Relaxed structures from a DFT study of rutile TiO2; (110) film strained 50% of the way to the lattice of RhO2

They can include metastable forms, forms that only their symmetry keeps from distorting, and reference structures, such as a clean host or a free molecule. Many lattices were held, and may come from another functional. Learned potentials proposed many of the starting structures, and made any amorphous part.

A crystal, started in the rutile structure (TiO2), loosely relaxed in PBEsol while clamped as a (110) film:
{"group": "Ima2", "cell": {"a": 6.407, "b": 6.458, "c": 12.037}, "sites": [["O", "4b", 0.25, 0.5534, 0.7436], ["O", "4b", 0.25, 0.5536, 0.4939], ["O", "4b", 0.25, 0.554, 0.9934], ["O", "4b", 0.25, 0.5542, 0.2437], ["O", "8c", 0.0543, 0.2496, 0.6185], ["O", "8c", 0.0543, 0.2497, 0.8686], ["Ti", "4b", 0.25, 0.2474, 0.5004], ["Ti", "4b", 0.25, 0.2497, 0.7504], ["Ti", "4b", 0.25, 0.7478, 0.3779], ["Ti", "4b", 0.25, 0.7483, 0.6279]]}

A crystal, started in the rutile structure (TiO2), relaxed in r2SCAN+rVV10 while clamped as a (110) film:
{"group": "Ima2", "cell": {"a": 6.403, "b": 6.441, "c": 12.072}, "sites": [["O", "4b", 0.25, 0.5541, 0.7489], ["O", "4b", 0.25, 0.5545, 0.499], ["O", "4b", 0.25, 0.5545, 0.9988], ["O", "4b", 0.25, 0.5553, 0.249], ["O", "8c", 0.0547, 0.2497, 0.6239], ["O", "8c", 0.0547, 0.2498, 0.874], ["Ti", "4b", 0.25, 0.2396, 0.749], ["Ti", "4b", 0.25, 0.2492, 0.499], ["Ti", "4b", 0.25, 0.7413, 0.6238], ["Ti", "4b", 0.25, 0.7424, 0.874]]}

A crystal, started in the rutile structure (TiO2), relaxed in LDA while clamped as a (110) film:
{"group": "Cmm2", "cell": {"a": 6.35, "b": 6.385, "c": 2.99}, "sites": [["O", "4d", 0.1955, 0, 0.4967], ["O", "4e", 0, 0.3043, 0.9969], ["Ti", "2a", 0, 0, 0.9982], ["Ti", "2b", 0, 0.5, 0.5004]]}
